Relaxed crystal structures

Ga2Ge7 (P63/mmc), relaxed in r2SCAN:
{"group": "P6_3/mmc", "cell": {"a": 4.026, "c": 28.877}, "sites": [["Ga", "4f", "1/3", "2/3", 0.69], ["Ge", "2c", "1/3", "2/3", 0.25], ["Ge", "4e", 0, 0, 0.043], ["Ge", "4f", "1/3", "2/3", 0.0713], ["Ge", "4f", "1/3", "2/3", 0.1576]]}

Ga2Ge7 (P31m), relaxed in r2SCAN:
{"group": "P31m", "cell": {"a": 6.945, "c": 9.924}, "sites": [["Ga", "1a", 0, 0, 0.125], ["Ge", "2b", "1/3", "2/3", 0.1243], ["Ge", "1a", 0, 0, 0.8739], ["Ge", "2b", "1/3", "2/3", 0.876], ["Ge", "3c", 0.3341, 0, 0.2071], ["Ge", "3c", 0.3343, 0, 0.4517], ["Ga", "3c", 0.6697, 0, 0.5421], ["Ge", "3c", 0.6666, 0, 0.7909]]}

Ga2Ge7 (Pmma), relaxed in r2SCAN:
{"group": "Pmma", "cell": {"a": 4.018, "b": 4.001, "c": 97.821}, "sites": [["Ge", "2e", 0.25, 0, 0.0072], ["Ge", "2f", 0.25, 0.5, 0.0218], ["Ge", "2f", 0.75, 0.5, 0.0363], ["Ge", "2e", 0.75, 0, 0.0508], ["Ge", "2e", 0.25, 0, 0.0653], ["Ge", "2f", 0.25, 0.5, 0.0798], ["Ge", "2f", 0.75, 0.5, 0.0943], ["Ge", "2e", 0.75, 0, 0.1089], ["Ge", "2e", 0.25, 0, 0.1234], ["Ge", "2f", 0.25, 0.5, 0.1379], ["Ge", "2f", 0.75, 0.5, 0.1524], ["Ge", "2e", 0.75, 0, 0.1669], ["Ge", "2e", 0.25, 0, 0.1814], ["Ge", "2f", 0.25, 0.5, 0.196], ["Ge", "2f", 0.75, 0.5, 0.2104], ["Ge", "2e", 0.75, 0, 0.225], ["Ge", "2e", 0.25, 0, 0.2395], ["Ge", "2f", 0.25, 0.5, 0.254], ["Ge", "2f", 0.75, 0.5, 0.2685], ["Ge", "2e", 0.75, 0, 0.283], ["Ge", "2e", 0.25, 0, 0.2975], ["Ge", "2f", 0.25, 0.5, 0.3121], ["Ge", "2f", 0.75, 0.5, 0.3266], ["Ge", "2e", 0.75, 0, 0.3411], ["Ge", "2e", 0.25, 0, 0.3556], ["Ge", "2f", 0.25, 0.5, 0.3702], ["Ge", "2f", 0.75, 0.5, 0.3848], ["Ge", "2e", 0.75, 0, 0.4], ["Ga", "2e", 0.25, 0, 0.4161], ["Ga", "2f", 0.75, 0.5, 0.4224], ["Ga", "2f", 0.25, 0.5, 0.4401], ["Ga", "2e", 0.75, 0, 0.4449], ["Ga", "2e", 0.25, 0, 0.4642], ["Ga", "2f", 0.75, 0.5, 0.4676], ["Ga", "2f", 0.25, 0.5, 0.4871], ["Ga", "2e", 0.75, 0, 0.4901]]}

Ga2Ge7 (P-3m1), relaxed in r2SCAN:
{"group": "P-3m1", "cell": {"a": 4.035, "c": 113.105}, "sites": [["Ga", "2c", 0, 0, 0.029], ["Ga", "2c", 0, 0, 0.0521], ["Ga", "2c", 0, 0, 0.0758], ["Ga", "2d", "1/3", "2/3", 0.0059], ["Ga", "2d", "1/3", "2/3", 0.0648], ["Ga", "2d", "1/3", "2/3", 0.9159], ["Ga", "2d", "1/3", "2/3", 0.9587], ["Ga", "2d", "1/3", "2/3", 0.9823], ["Ge", "2c", 0, 0, 0.1421], ["Ge", "2c", 0, 0, 0.1639], ["Ge", "2c", 0, 0, 0.2289], ["Ge", "2c", 0, 0, 0.2506], ["Ge", "2c", 0, 0, 0.3156], ["Ge", "2c", 0, 0, 0.3374], ["Ge", "2c", 0, 0, 0.4024], ["Ge", "2c", 0, 0, 0.4241], ["Ge", "2c", 0, 0, 0.4891], ["Ge", "2d", "1/3", "2/3", 0.1131], ["Ge", "2d", "1/3", "2/3", 0.1349], ["Ge", "2d", "1/3", "2/3", 0.2], ["Ge", "2d", "1/3", "2/3", 0.2217], ["Ge", "2d", "1/3", "2/3", 0.2867], ["Ge", "2d", "1/3", "2/3", 0.3085], ["Ge", "2d", "1/3", "2/3", 0.3735], ["Ge", "2d", "1/3", "2/3", 0.3952], ["Ge", "2d", "1/3", "2/3", 0.4602], ["Ge", "2d", "1/3", "2/3", 0.482], ["Ge", "2d", "1/3", "2/3", 0.547], ["Ge", "2d", "1/3", "2/3", 0.5687], ["Ge", "2d", "1/3", "2/3", 0.6337], ["Ge", "2d", "1/3", "2/3", 0.6554], ["Ge", "2d", "1/3", "2/3", 0.7205], ["Ge", "2d", "1/3", "2/3", 0.7422], ["Ge", "2d", "1/3", "2/3", 0.8072], ["Ge", "2d", "1/3", "2/3", 0.829], ["Ge", "2d", "1/3", "2/3", 0.8941]]}

Ga2Ge7 (Pmna), relaxed in r2SCAN:
{"group": "Pmna", "cell": {"a": 4.026, "b": 71.723, "c": 5.561}, "sites": [["Ge", "4h", 0, 0.0141, 0.1248], ["Ge", "4h", 0, 0.0422, 0.8752], ["Ge", "4h", 0, 0.0704, 0.1248], ["Ge", "4h", 0, 0.0985, 0.8752], ["Ge", "4h", 0, 0.1266, 0.1248], ["Ge", "4h", 0, 0.1548, 0.8752], ["Ge", "4h", 0, 0.1829, 0.1248], ["Ge", "4h", 0, 0.2111, 0.8752], ["Ge", "4h", 0, 0.2392, 0.1248], ["Ge", "4h", 0, 0.2674, 0.8753], ["Ge", "4h", 0, 0.2956, 0.1247], ["Ge", "4h", 0, 0.3238, 0.8754], ["Ge", "4h", 0, 0.3519, 0.1243], ["Ge", "4h", 0, 0.3803, 0.8794], ["Ga", "4h", 0, 0.411, 0.0925], ["Ga", "4h", 0, 0.431, 0.5789], ["Ga", "4h", 0, 0.4638, 0.4137], ["Ga", "4h", 0, 0.4836, 0.9175]]}

Ga2Ge7 (P-43m), relaxed in r2SCAN:
{"group": "P-43m", "cell": {"a": 5.903}, "sites": [["Ga", "1a", 0, 0, 0], ["Ga", "1b", 0.5, 0.5, 0.5], ["Ge", "3c", 0, 0.5, 0.5], ["Ge", "4e", 0.2449, 0.2449, 0.2449]]}

Ga2Ge7 (P-3m1), relaxed in r2SCAN:
{"group": "P-3m1", "cell": {"a": 4.112, "c": 28.134}, "sites": [["Ge", "2c", 0, 0, 0.0438], ["Ge", "2d", "1/3", "2/3", 0.0721], ["Ge", "2d", "1/3", "2/3", 0.1617], ["Ga", "2d", "2/3", "1/3", 0.1718], ["Ga", "2d", "1/3", "2/3", 0.2654], ["Ge", "2c", 0, 0, 0.2813], ["Ge", "2c", 0, 0, 0.3696], ["Ge", "2d", "2/3", "1/3", 0.3983], ["Ge", "2d", "2/3", "1/3", 0.4859]]}

Ga2Ge7 (R-3m), relaxed in r2SCAN:
{"group": "R-3m", "cell": {"a": 4.024, "c": 86.756}, "sites": [["Ga", "6c", 0, 0, 0.3422], ["Ga", "6c", 0, 0, 0.6874], ["Ge", "6c", 0, 0, 0.7154], ["Ge", "6c", 0, 0, 0.0581], ["Ge", "6c", 0, 0, 0.0865], ["Ge", "6c", 0, 0, 0.4292], ["Ge", "6c", 0, 0, 0.4576], ["Ge", "6c", 0, 0, 0.8003], ["Ge", "6c", 0, 0, 0.8286]]}

GaGe2 (P-3m1), relaxed in r2SCAN:
{"group": "P-3m1", "cell": {"a": 4.051, "c": 32.69}, "sites": [["Ga", "1a", 0, 0, 0], ["Ga", "2d", "1/3", "2/3", 0.037], ["Ga", "2c", 0, 0, 0.0813], ["Ga", "2d", "1/3", "2/3", 0.1132], ["Ge", "2d", "1/3", "2/3", 0.1878], ["Ge", "2d", "2/3", "1/3", 0.2125], ["Ge", "2d", "2/3", "1/3", 0.2878], ["Ge", "2c", 0, 0, 0.3125], ["Ge", "2c", 0, 0, 0.3877], ["Ge", "2d", "1/3", "2/3", 0.4124], ["Ge", "2d", "1/3", "2/3", 0.4877]]}

Ga2Ge7 (P-6m2), relaxed in r2SCAN:
{"group": "P-6m2", "cell": {"a": 4.011, "c": 58.123}, "sites": [["Ga", "1c", "1/3", "2/3", 0], ["Ga", "2g", 0, 0, 0.0214], ["Ge", "2g", 0, 0, 0.0633], ["Ge", "2i", "2/3", "1/3", 0.0772], ["Ge", "2i", "2/3", "1/3", 0.1196], ["Ge", "2h", "1/3", "2/3", 0.1337], ["Ge", "2h", "1/3", "2/3", 0.176], ["Ge", "2g", 0, 0, 0.1901], ["Ge", "2g", 0, 0, 0.2324], ["Ge", "2i", "2/3", "1/3", 0.2465], ["Ge", "2i", "2/3", "1/3", 0.2888], ["Ge", "2h", "1/3", "2/3", 0.303], ["Ge", "2h", "1/3", "2/3", 0.3452], ["Ge", "2g", 0, 0, 0.3594], ["Ge", "2g", 0, 0, 0.4017], ["Ge", "2i", "2/3", "1/3", 0.416], ["Ga", "2i", "2/3", "1/3", 0.4584], ["Ga", "2h", "1/3", "2/3", 0.4768], ["Ga", "1b", 0, 0, 0.5]]}

Ga2Ge7 (P21/m), relaxed in r2SCAN:
{"group": "P2_1/m", "cell": {"a": 5.537, "b": 4.028, "c": 18.204, "beta": 99.29}, "sites": [["Ge", "2e", 0.8746, 0.25, 0], ["Ge", "2e", 0.6857, 0.25, 0.1129], ["Ge", "2e", 0.4347, 0.75, 0.1126], ["Ge", "2e", 0.995, 0.25, 0.2254], ["Ge", "2e", 0.2457, 0.75, 0.2254], ["Ge", "2e", 0.81, 0.25, 0.3389], ["Ge", "2e", 0.5539, 0.75, 0.3377], ["Ga", "2e", 0.0825, 0.25, 0.4627], ["Ga", "2e", 0.403, 0.75, 0.4601]]}

Ga2Ge7 (R-3m), relaxed in r2SCAN:
{"group": "R-3m", "cell": {"a": 4.027, "c": 173.449}, "sites": [["Ge", "6c", 0, 0, 0.3357], ["Ga", "6c", 0, 0, 0.3497], ["Ga", "6c", 0, 0, 0.0224], ["Ga", "6c", 0, 0, 0.3644], ["Ga", "6c", 0, 0, 0.0371], ["Ge", "6c", 0, 0, 0.0511], ["Ge", "6c", 0, 0, 0.7224], ["Ge", "6c", 0, 0, 0.7366], ["Ge", "6c", 0, 0, 0.408], ["Ge", "6c", 0, 0, 0.4222], ["Ge", "6c", 0, 0, 0.0935], ["Ge", "6c", 0, 0, 0.1077], ["Ge", "6c", 0, 0, 0.7791], ["Ge", "6c", 0, 0, 0.7932], ["Ge", "6c", 0, 0, 0.4646], ["Ge", "6c", 0, 0, 0.4788], ["Ge", "6c", 0, 0, 0.1501], ["Ge", "6c", 0, 0, 0.1643]]}

Ga2Ge7 (P-3m1), relaxed in r2SCAN:
{"group": "P-3m1", "cell": {"a": 4.024, "c": 28.931}, "sites": [["Ga", "2d", "1/3", "2/3", 0.0259], ["Ga", "2d", "2/3", "1/3", 0.062], ["Ge", "2d", "2/3", "1/3", 0.1462], ["Ge", "2d", "1/3", "2/3", 0.1746], ["Ge", "2d", "1/3", "2/3", 0.2596], ["Ge", "2c", 0, 0, 0.2878], ["Ge", "2c", 0, 0, 0.3728], ["Ge", "2d", "2/3", "1/3", 0.4009], ["Ge", "2d", "2/3", "1/3", 0.4859]]}

Ga2Ge7 (R-3m), relaxed in PBEsol:
{"group": "R-3m", "cell": {"a": 4.021, "c": 86.766}, "sites": [["Ga", "6c", 0, 0, 0.3422], ["Ga", "6c", 0, 0, 0.6874], ["Ge", "6c", 0, 0, 0.7154], ["Ge", "6c", 0, 0, 0.0581], ["Ge", "6c", 0, 0, 0.0865], ["Ge", "6c", 0, 0, 0.4292], ["Ge", "6c", 0, 0, 0.4576], ["Ge", "6c", 0, 0, 0.8003], ["Ge", "6c", 0, 0, 0.8286]]}

Ga2Ge7 (Pmma), relaxed in PBEsol:
{"group": "Pmma", "cell": {"a": 4.022, "b": 4.014, "c": 97.091}, "sites": [["Ge", "2e", 0.25, 0, 0.0073], ["Ge", "2f", 0.25, 0.5, 0.0219], ["Ge", "2f", 0.75, 0.5, 0.0365], ["Ge", "2e", 0.75, 0, 0.0511], ["Ge", "2e", 0.25, 0, 0.0657], ["Ge", "2f", 0.25, 0.5, 0.0803], ["Ge", "2f", 0.75, 0.5, 0.0949], ["Ge", "2e", 0.75, 0, 0.1095], ["Ge", "2e", 0.25, 0, 0.1241], ["Ge", "2f", 0.25, 0.5, 0.1387], ["Ge", "2f", 0.75, 0.5, 0.1533], ["Ge", "2e", 0.75, 0, 0.1679], ["Ge", "2e", 0.25, 0, 0.1825], ["Ge", "2f", 0.25, 0.5, 0.1971], ["Ge", "2f", 0.75, 0.5, 0.2117], ["Ge", "2e", 0.75, 0, 0.2263], ["Ge", "2e", 0.25, 0, 0.2409], ["Ge", "2f", 0.25, 0.5, 0.2555], ["Ge", "2f", 0.75, 0.5, 0.2701], ["Ge", "2e", 0.75, 0, 0.2848], ["Ge", "2e", 0.25, 0, 0.2993], ["Ge", "2f", 0.25, 0.5, 0.314], ["Ge", "2f", 0.75, 0.5, 0.3286], ["Ge", "2e", 0.75, 0, 0.3432], ["Ge", "2e", 0.25, 0, 0.3578], ["Ge", "2f", 0.25, 0.5, 0.3725], ["Ge", "2f", 0.75, 0.5, 0.3872], ["Ge", "2e", 0.75, 0, 0.4025], ["Ga", "2e", 0.25, 0, 0.4193], ["Ga", "2f", 0.75, 0.5, 0.4238], ["Ga", "2f", 0.25, 0.5, 0.4427], ["Ga", "2e", 0.75, 0, 0.4452], ["Ga", "2e", 0.25, 0, 0.466], ["Ga", "2f", 0.75, 0.5, 0.467], ["Ga", "2f", 0.25, 0.5, 0.4882], ["Ga", "2e", 0.75, 0, 0.4893]]}

Ga2Ge7 (Cmc21), relaxed in r2SCAN:
{"group": "Cmc2_1", "cell": {"a": 3.979, "b": 72.514, "c": 5.663}, "sites": [["Ga", "4a", 0, 0.0102, 0], ["Ga", "4a", 0, 0.0688, 0.0462], ["Ga", "4a", 0, 0.3197, 0.7966], ["Ga", "4a", 0, 0.4893, 0.8275], ["Ge", "4a", 0, 0.0409, 0.8028], ["Ge", "4a", 0, 0.0967, 0.8], ["Ge", "4a", 0, 0.1246, 0.0445], ["Ge", "4a", 0, 0.1524, 0.7932], ["Ge", "4a", 0, 0.1803, 0.0359], ["Ge", "4a", 0, 0.2083, 0.7943], ["Ge", "4a", 0, 0.2359, 0.0465], ["Ge", "4a", 0, 0.2638, 0.7993], ["Ge", "4a", 0, 0.2919, 0.0411], ["Ge", "4a", 0, 0.3476, 0.0405], ["Ge", "4a", 0, 0.3756, 0.7964], ["Ge", "4a", 0, 0.4033, 0.0476], ["Ge", "4a", 0, 0.4312, 0.8043], ["Ge", "4a", 0, 0.4592, 0.0458]]}
